Relaxed structures: amorphous Sb40Ge27Se33

A learned potential made each cell by melting and quenching, and DFT then relaxed it at 0 K.

A cell of the glass, with its volume free (27 Ge, 40 Sb and 33 Se atoms), relaxed in r2SCAN+rVV10:
100
Lattice="14.1988 0 0 0 14.1988 0 0 0 14.1988" pbc="T T T"
Se 13.48 3 0.145
Se 3.571 6.529 0.051
Sb 1.031 5.529 0.436
Ge 9.427 11.968 0.387
Ge 7.227 0.623 0.506
Ge 0.876 9.286 0.632
Sb 7.445 6.479 0.798
Se 8.141 4.022 0.941
Ge 5.367 13.253 0.969
Sb 9.972 8.014 1.198
Sb 1.425 0.105 1.276
Sb 4.104 3.131 1.585
Se 11.123 5.691 1.711
Ge 6.178 11.134 1.92
Ge 4.484 9.392 2.079
Sb 0.259 2.393 2.538
Sb 5.071 6.784 2.512
Ge 8.555 0.688 2.631
Sb 3.913 0.488 2.668
Se 12.029 9.145 2.783
Ge 9.493 12.544 2.866
Sb 10.47 2.56 3.067
Ge 0.502 9.401 3.097
Ge 12.413 6.844 3.343
Se 0.615 6.854 3.31
Sb 13.972 12.231 3.354
Se 12.496 0.914 3.491
Ge 8.58 8.82 3.507
Sb 6.09 3.622 3.614
Ge 7.701 11.143 3.847
Ge 2.862 9.646 3.913
Se 6.707 1.089 4.198
Se 3.239 11.935 4.428
Ge 11.511 12.202 4.405
Se 6.975 7.25 4.513
Se 3.995 3.892 5.19
Sb 2.185 1.31 5.584
Se 9.606 2.681 5.553
Se 13.223 4.104 5.616
Se 3.57 8.114 5.628
Se 9.652 8.504 5.647
Ge 11.558 9.956 5.608
Sb 11.573 6.234 5.804
Ge 6.126 11.383 5.854
Sb 1.135 12.715 5.859
Ge 5.814 8.838 6.122
Se 13.219 8.299 6.383
Ge 10.859 13.174 6.603
Ge 8.421 13.861 6.641
Se 4.299 0.314 6.736
Ge 11.632 2.779 6.864
Sb 5.603 4.239 7.222
Sb 1.582 5.715 7.339
Sb 12.823 0.5 7.73
Sb 1.084 2.884 7.93
Se 11.199 11.095 7.89
Se 7.528 11.822 7.903
Sb 1.46 9.483 8.014
Ge 9.016 9.757 8.347
Ge 4.868 1.917 8.415
Ge 8.495 3.313 8.434
Ge 5.715 7.824 8.457
Sb 3.721 11.22 8.51
Se 8.954 0.795 8.783
Se 10.883 4.095 8.755
Se 7.855 6.696 8.774
Sb 3.972 5.807 9.041
Sb 14.097 11.618 9.219
Sb 11.778 7.627 9.284
Ge 14.123 6.234 9.483
Se 2.886 2.299 9.683
Se 2.186 12.525 10.17
Sb 11.421 0.237 10.292
Sb 6.405 0.648 10.323
Sb 4.824 9.415 10.497
Sb 1.385 8.153 10.66
Sb 13.978 3.859 10.787
Se 9.211 9.747 10.868
Ge 8.606 7.415 10.984
Sb 7.932 3.004 11.099
Sb 13.1 9.561 11.099
Se 10.708 6.39 11.444
Sb 11.087 2.852 11.593
Sb 6.54 11.486 11.658
Sb 5.513 4.251 11.852
Se 13.776 13.983 11.853
Se 1.785 4.75 12.199
Se 4.495 0.946 12.26
Sb 6.329 6.969 12.418
Sb 1.194 1.739 12.938
Sb 4.118 12.626 12.916
Sb 8.884 13.928 12.875
Se 11.315 10.947 13.547
Se 0.71 11.25 13.486
Se 10.841 1.215 13.795
Se 13.806 7.541 13.758
Sb 3.342 9.104 13.879
Ge 6.205 2.835 14.147
Sb 7.547 10.139 14.083
Sb 12.943 12.87 14.183

A cell of the glass, with its volume free (27 Ge, 40 Sb and 33 Se atoms), relaxed in r2SCAN+rVV10:
100
Lattice="14.2214 0 0 0 14.2214 0 0 0 14.2214" pbc="T T T"
Ge 0.257 1.241 0.201
Se 11.246 12.715 0.391
Se 6.373 8.944 0.597
Ge 5.593 12.707 0.922
Sb 3.804 8.517 1.02
Ge 9.59 3.838 1.123
Se 7.2 3.928 1.514
Se 0.842 7.52 1.52
Se 13.215 4.292 1.57
Sb 0.275 11.309 1.677
Se 4.339 6.127 1.861
Sb 12.269 6.675 1.888
Se 10.214 1.678 2.027
Ge 8.173 7.195 2.016
Se 7.142 0.107 2.055
Sb 1.862 5.133 2.123
Se 9.787 9.219 2.328
Ge 13.824 1.086 2.581
Sb 8.69 11.696 2.612
Sb 3.692 2.192 2.754
Sb 12.461 13.003 2.753
Se 10.051 5.376 2.944
Sb 6.002 10.81 2.981
Sb 2.388 12.17 3.368
Ge 12.283 2.888 3.563
Ge 1.766 0.562 3.676
Ge 5.653 0.687 3.797
Ge 0.516 8.83 3.803
Se 7.032 7.286 4.36
Ge 10.823 8.502 4.487
Se 13.154 6.902 4.573
Se 2.689 7.954 4.65
Se 5.287 12.751 4.845
Sb 7.177 4.501 4.863
Sb 4.225 4.621 5.038
Ge 9.337 11.538 5.238
Sb 1.053 5.351 5.264
Se 7.167 1.689 5.403
Se 11.544 10.611 5.418
Se 13.653 3.361 5.781
Sb 1.058 11.379 5.812
Ge 11.208 1.015 5.919
Ge 8.748 8.117 5.889
Sb 1.464 1.199 6.261
Sb 3.379 9.817 6.403
Se 7.822 10.232 6.562
Se 9.217 13.563 6.591
Sb 10.956 5.021 6.741
Ge 3.583 2.707 6.777
Sb 4.629 6.719 7.136
Ge 5.639 1.412 7.281
Se 10.021 2.668 7.49
Se 12.705 13.946 7.466
Sb 0.41 7.147 7.582
Sb 5.551 12.967 7.645
Sb 2.625 13.161 7.631
Sb 6.901 5.085 7.709
Sb 9.091 6.828 8.237
Ge 10.793 12.817 8.347
Ge 2.76 3.58 8.939
Sb 12.931 5.238 8.891
Sb 11.087 10.158 8.929
Se 2.668 9.879 8.988
Sb 2.672 6.208 9.177
Sb 6.944 2.659 9.278
Se 13.468 11.089 9.345
Sb 0.532 2.254 9.594
Ge 0.445 8.994 9.784
Ge 11.264 2.013 9.907
Se 7.721 10.837 10.048
Se 9.971 14.105 10.204
Se 5.861 13.97 10.331
Sb 1.705 14.008 10.396
Ge 4.584 3.117 10.503
Se 11.685 6.929 10.468
Sb 4.743 8.726 10.936
Ge 3.932 0.871 11.38
Se 9.522 3.323 11.37
Sb 9.878 10.699 11.572
Ge 6.373 11.994 11.593
Sb 0.583 4.426 11.68
Se 7.287 5.71 12.151
Sb 1.155 9.91 12.242
Se 4.338 10.993 12.207
Ge 8.389 0.919 12.391
Ge 6.943 8.062 12.516
Se 9.344 8.294 12.457
Ge 12.831 12.325 12.53
Sb 12.487 1.768 12.724
Sb 4.957 4.634 12.693
Sb 2.773 7.478 12.718
Sb 12.639 6.148 12.792
Se 12.893 9.855 13.081
Ge 11.05 3.976 13.179
Se 7.596 12.61 13.519
Sb 1.168 12.963 13.675
Sb 6.367 2.359 13.812
Sb 2.047 3.213 13.87
Ge 10.409 0.725 14.021
Sb 3.916 0.747 14.212

A cell of the glass, with its volume free (27 Ge, 40 Sb and 33 Se atoms), relaxed in r2SCAN+rVV10:
100
Lattice="14.2058 0 0 0 14.2058 0 0 0 14.2058" pbc="T T T"
Sb 5.629 1.077 0.107
Sb 13.35 6.482 0.242
Ge 7.662 2.87 0.304
Se 14.108 11.958 0.512
Se 1.815 8.702 0.561
Sb 12.975 2.708 0.78
Sb 2.373 4.557 1.001
Se 6.95 5.03 0.964
Sb 4.362 7.759 0.987
Sb 11.779 8.702 1.466
Se 0.336 0.728 1.584
Sb 7.808 11.103 1.815
Sb 9.612 2.348 2.042
Ge 5.248 9.91 2.31
Sb 2.613 1.812 2.499
Sb 6.366 13.79 2.462
Sb 14.18 4.721 2.572
Sb 8.804 5.045 2.825
Se 10.207 11.969 2.944
Sb 2.947 11.144 2.994
Sb 13.89 9.344 3.285
Ge 13.061 13.658 3.321
Se 4.917 3.756 3.534
Se 6.186 7.983 3.63
Ge 8.128 1.13 3.834
Se 2.658 6.779 3.861
Ge 8.156 9.367 3.958
Sb 3.957 13.656 3.963
Se 10.08 7.88 4.112
Se 12.032 1.578 4.24
Ge 0.258 6.862 4.257
Ge 9.166 13.247 4.646
Sb 1.127 2.879 4.738
Ge 3.143 4.62 4.925
Sb 6.801 4.86 4.994
Se 0.667 13.518 5.026
Se 10.869 4.808 5.387
Se 7.02 12.319 5.433
Sb 2.547 9.832 5.547
Sb 12.156 10.142 5.467
Ge 7.69 2.547 5.867
Ge 0.339 11.341 6.015
Ge 10.14 6.951 6.356
Ge 11.553 1.217 6.546
Sb 8.194 10.228 6.5
Sb 3.806 1.224 6.674
Ge 9.954 3.078 6.834
Sb 13.906 6.076 6.785
Sb 6.008 8.373 6.933
Sb 10.488 12.988 6.914
Se 4.213 11.199 6.973
Ge 12.21 8.133 7.297
Sb 4.074 5.137 7.402
Se 8.052 6.661 7.512
Ge 6.443 1.24 7.565
Ge 2.956 13.066 7.838
Sb 13.786 1.819 7.881
Sb 2.058 7.185 7.974
Ge 8.2 13.759 8.182
Se 0.762 12.111 8.268
Sb 2.647 2.911 8.8
Se 10.114 4.027 9.023
Se 6.72 12.053 9.042
Se 6.586 2.761 9.469
Se 5.843 8.519 9.506
Sb 11.997 9.859 9.466
Ge 12.373 3.375 9.591
Se 9.465 9.362 9.845
Se 9.641 0.4 9.904
Sb 13.171 14.1 9.975
Se 3.565 13.302 10.138
Sb 1.424 5.482 10.243
Se 12.995 5.651 10.203
Sb 3.413 9.589 10.167
Sb 4.93 5.822 10.69
Ge 7.964 1.585 11.102
Sb 4.15 1.933 11.188
Ge 1.394 13.553 11.167
Ge 6.958 11.872 11.4
Se 12.408 1.92 11.508
Se 1.101 10.984 11.507
Ge 9.052 10.66 11.847
Sb 2.834 7.354 11.985
Sb 12.871 8.619 12.014
Se 6.936 6.612 12.064
Ge 5.072 10.438 12.122
Sb 10.333 7.053 12.17
Se 8.764 3.36 12.401
Sb 10.978 12.416 12.365
Ge 7.268 13.994 12.647
Se 1.999 1.097 12.733
Se 4.415 4.06 12.653
Sb 0.683 3.79 13.117
Ge 6.16 8.483 13.308
Ge 12.312 10.57 13.837
Ge 1.798 10.859 13.79
Sb 8.785 8.981 13.938
Se 4.005 11.828 13.853
Se 9.299 13.713 13.938
Se 11.014 5.373 14.088

A cell of the glass, with its volume free (27 Ge, 40 Sb and 33 Se atoms), relaxed in r2SCAN+rVV10:
100
Lattice="14.329 0 0 0 14.329 0 0 0 14.329" pbc="T T T"
Se 5.515 1.411 0.004
Sb 1.081 1.333 0.085
Sb 10.861 8.712 0.096
Se 12.865 2.154 0.408
Se 4.083 5.551 0.447
Ge 1.977 10.366 0.44
Ge 11.046 12.793 0.449
Sb 8.542 13.621 0.538
Sb 10.799 5.91 0.771
Sb 12.906 10.949 1.038
Sb 1.726 4.655 1.226
Sb 2.782 12.8 1.259
Ge 4.899 7.928 1.613
Sb 6.331 10.619 1.683
Sb 9.199 10.085 2.138
Sb 14.155 13.35 2.298
Sb 13.354 7.665 2.469
Sb 7.054 5.21 2.558
Ge 1.157 9.386 2.586
Sb 2.929 2.456 2.705
Se 11.395 13.806 2.713
Sb 7.894 2.33 3.009
Sb 6.647 13.235 2.992
Ge 9.51 6.054 3.11
Se 13.49 4.008 3.31
Se 3.159 8.261 3.289
Ge 0.715 5.862 3.371
Se 10.397 2.588 3.515
Ge 10.517 11.785 3.88
Sb 3.868 12.109 3.868
Ge 9.589 8.277 4.069
Sb 0.577 2.162 4.433
Sb 0.752 11.51 4.352
Se 4.144 3.748 4.605
Se 6.055 9.617 4.889
Sb 10.511 4.631 5.096
Sb 12.106 8.049 5.059
Se 6.564 5.78 5.193
Sb 8.218 12.443 5.317
Sb 3.354 0.065 5.58
Se 7.364 2.166 5.621
Se 1.357 6.199 5.648
Sb 12.48 10.839 5.626
Ge 2.071 3.942 5.85
Sb 7.746 8.059 6.033
Sb 11.779 0.706 6.248
Ge 9.058 0.471 6.37
Se 0.978 13.604 6.488
Ge 8.142 4.399 6.608
Se 2.456 10.202 6.618
Ge 4.945 10.188 7.108
Se 4.718 13.082 7.328
Se 13.257 4.566 7.592
Se 4.475 7.511 7.808
Sb 10.192 9.07 8.111
Ge 2.726 3.676 8.232
Se 5.065 3.796 8.17
Ge 2.028 8.15 8.201
Ge 2.31 12.215 8.207
Ge 12.107 2.534 8.262
Sb 13.776 11.044 8.313
Sb 11.99 13.28 8.612
Ge 10.062 6.1 8.843
Sb 8.411 0.633 8.981
Se 1.935 1.555 9.043
Sb 9.4 12.038 8.955
Sb 9.718 3.232 9.24
Se 7.684 6.352 9.504
Ge 5.659 1.882 9.642
Se 2.056 5.46 9.724
Ge 13.966 5.314 9.782
Ge 12.08 9.696 9.866
Se 6.451 10.061 9.92
Ge 4.797 8.337 10.022
Ge 8.362 8.547 10.007
Sb 13.598 1.327 10.209
Se 2.671 9.275 10.464
Ge 12.958 7.497 10.705
Ge 3.51 1.604 11.066
Se 6.698 3.435 11.244
Se 10.852 6.425 11.234
Sb 10.635 11.366 11.541
Se 11.122 0.764 11.555
Se 5.327 6.67 11.628
Ge 10.879 3.303 11.666
Se 3.487 13.553 11.66
Sb 13.521 3.737 11.908
Sb 8.784 9.385 12.526
Sb 7.463 1.349 12.552
Se 2.182 2.95 12.704
Sb 2.998 6.92 12.715
Se 0.248 13.767 12.788
Se 13.885 7.876 12.94
Sb 0.042 10.531 12.874
Sb 6.864 11.831 13.405
Ge 12.369 0.147 13.532
Ge 4.717 13.525 13.742
Sb 9.44 2.967 13.919
Se 3.922 9.162 13.891
Se 8.38 5.351 14.029

A cell of the glass, with its volume free (27 Ge, 40 Sb and 33 Se atoms), relaxed in r2SCAN+rVV10:
100
Lattice="14.3076 0 0 0 14.3076 0 0 0 14.3076" pbc="T T T"
Sb 4.21 4.783 0.15
Ge 9.402 1.127 0.603
Se 8.077 5.383 0.616
Sb 10.454 9.782 0.852
Se 7.939 13.053 0.947
Ge 13.141 1.999 1.106
Sb 2.684 2.614 1.565
Sb 4.286 13.745 1.743
Se 11.555 13.772 1.659
Ge 1.054 4.757 1.762
Ge 9.855 12.113 2.04
Sb 1.755 12.438 2.125
Ge 6.784 2.436 2.242
Se 1.762 7.002 2.244
Sb 6.137 5.005 2.261
Sb 6.137 11.652 2.321
Se 13.124 4.221 2.489
Se 7.205 8.433 2.488
Se 9.058 2.119 2.805
Ge 13.418 7.862 3.032
Se 13.349 10.293 2.995
Ge 9.498 8.677 3.083
Sb 0.649 0.555 3.161
Ge 5.27 1.065 3.656
Se 10.36 6.52 3.704
Se 3.486 9.328 3.91
Sb 12.561 13.673 4.151
Se 3.567 2.678 4.269
Se 9.232 12.418 4.323
Ge 2.213 7.435 4.561
Sb 6.254 7.397 4.678
Se 11.847 1.761 4.908
Ge 14.033 2.99 5.111
Ge 2.441 0.416 5.321
Ge 8.606 6.122 5.318
Sb 9.959 10.135 5.306
Se 0.049 7.865 5.482
Ge 13.531 10.361 5.503
Se 5.155 11.948 5.659
Se 3.184 5.749 5.875
Ge 3.22 10.608 5.895
Sb 6.549 0.552 5.971
Se 1.256 11.905 5.968
Se 8.967 3.884 6.061
Ge 7.616 9.214 6.153
Se 12.92 4.727 6.761
Se 0.84 1.632 6.996
Sb 6.564 3.25 7.013
Se 9.063 7.538 7.234
Se 4.433 1.006 7.432
Ge 4.583 7.137 7.431
Sb 13.449 14.008 7.603
Sb 10.822 1.021 7.674
Se 3.131 9.109 7.752
Sb 6.233 10.786 7.85
Sb 8.452 12.547 8.043
Se 12.506 8.551 8.228
Ge 11.714 3.386 8.428
Sb 0.714 4.735 8.521
Ge 6.909 6.335 8.73
Sb 4.25 13.258 9.191
Ge 7.055 2.123 9.477
Sb 9.78 4.949 9.527
Sb 12.748 10.868 9.473
Sb 9.368 10.264 9.602
Ge 6.871 13.928 9.703
Sb 13.881 7.084 9.793
Sb 4.162 6.085 9.905
Sb 1.277 11.311 9.87
Sb 6.972 8.668 10.117
Se 10.684 0.766 10.34
Sb 2.532 1.008 10.379
Sb 13.48 3.125 10.385
Sb 0.005 13.862 10.395
Se 5.16 2.735 10.809
Sb 3.999 8.785 10.969
Sb 9.098 2.677 11.14
Sb 11.971 5.547 11.318
Ge 1.395 7.994 11.572
Se 1.688 5.549 11.936
Se 10.766 8.239 11.947
Ge 8.99 11.449 11.941
Ge 12.342 10.022 11.991
Se 7.551 13.417 11.954
Sb 4.327 11.905 12.284
Ge 1.659 11.27 12.584
Sb 7.556 7.428 12.74
Se 11.214 12.07 12.757
Sb 6.556 3.944 12.895
Sb 3.416 0.314 13.051
Sb 0.1 9.274 13.587
Se 0.608 2.609 13.696
Se 11.275 2.845 13.738
Sb 4.819 8.021 13.67
Ge 8.118 9.898 13.698
Ge 0.232 5.022 13.785
Sb 0.856 13.467 13.829
Se 6.706 1.679 14.227
Sb 11.831 5.339 14.235
Ge 5.714 10.521 14.206

A cell of the glass, with its volume free (27 Ge, 40 Sb and 33 Se atoms), relaxed in r2SCAN+rVV10:
100
Lattice="14.2515 0 0 0 14.2515 0 0 0 14.2515" pbc="T T T"
Ge 4.676 9.888 0.19
Ge 11.403 11.655 0.279
Sb 3.683 2.742 0.436
Sb 12.587 2.384 0.694
Sb 9.154 3.493 0.783
Sb 0.476 0.351 0.926
Sb 1.955 5.009 0.945
Sb 9.549 8.59 0.996
Sb 11.811 6.784 1.326
Sb 7.029 10.637 1.286
Se 6.333 0.516 1.548
Ge 8.409 6.097 1.635
Se 1.307 8.374 2.017
Ge 3.649 8.702 2.097
Sb 4.564 6.198 2.232
Se 3.244 12.332 2.42
Ge 10.841 10.564 2.509
Se 10.542 0.846 2.848
Se 12.902 3.664 2.97
Ge 0.999 4.095 3.262
Se 12.466 8.991 3.335
Sb 4.496 0.102 3.424
Se 10.249 6.135 3.408
Sb 0.328 10.468 3.364
Se 7.322 3.066 3.64
Se 6.78 6.925 3.583
Sb 8.663 13.381 3.626
Ge 9.916 3.377 3.722
Se 1.865 2.065 4.149
Sb 12.696 14.128 4.081
Sb 6.83 10.614 4.203
Sb 4.003 10.173 4.339
Ge 10.895 12.152 4.484
Ge 3.518 6.194 4.731
Se 1.158 5.817 4.931
Ge 6.857 4.926 4.969
Sb 5.656 12.861 5.632
Se 0.84 9.526 5.69
Se 0.951 13.092 5.747
Sb 7.701 0.653 5.872
Se 4.726 4.502 5.942
Se 4.006 8.091 6.15
Sb 10.078 8.898 6.23
Ge 12.45 1.243 6.405
Sb 12.546 3.961 6.403
Se 11.466 11.055 6.544
Se 8.477 5.567 6.581
Sb 2 2.726 6.688
Sb 9.793 3.276 6.681
Se 12.016 7.212 6.688
Ge 2.088 11.273 6.988
Se 4.224 1.429 7.116
Ge 6.394 7.763 7.236
Ge 0.431 0.619 7.266
Se 8.836 13.383 7.691
Se 1.139 7.396 8.289
Sb 11.133 0.08 8.442
Se 5.571 9.943 8.53
Sb 13.003 8.34 8.801
Se 9.305 8.512 8.771
Sb 6.718 2.78 8.907
Sb 3.948 13.699 8.889
Ge 12.516 3.979 9.072
Se 0.348 11.516 9.067
Se 5.704 6.404 9.204
Sb 7.959 10.611 9.579
Ge 10.65 2.427 9.77
Sb 0.806 14.029 9.788
Sb 6.686 0.011 9.908
Se 0.541 3.504 9.871
Ge 4.651 8.305 10.14
Ge 2.16 8.221 10.242
Sb 4.311 3.426 10.416
Sb 12.057 6.213 10.505
Ge 8.519 3.461 10.796
Se 11.068 11.93 10.812
Ge 1.579 10.535 10.987
Se 3.768 11.465 11.113
Ge 12.824 13.584 11.361
Sb 4.353 0.768 11.466
Ge 0.088 5.222 11.558
Sb 8.718 6.092 11.56
Ge 9.621 13.85 11.815
Se 11.598 1.397 11.963
Se 2.035 6.599 12.027
Se 7.439 10.011 12.072
Ge 5.519 8.552 12.468
Sb 10.771 9.717 12.748
Ge 5.378 3.848 12.844
Sb 1.615 1.721 12.861
Se 13.146 8.641 12.913
Sb 7.556 2.234 12.996
Sb 10.771 5.068 13.364
Sb 6.51 6.246 13.498
Sb 0.718 10.513 13.533
Ge 0.153 3.833 13.62
Ge 13.475 12.76 13.637
Sb 3.543 12.263 13.846
Sb 6.439 12.965 13.946
Se 9.628 13.255 14.223
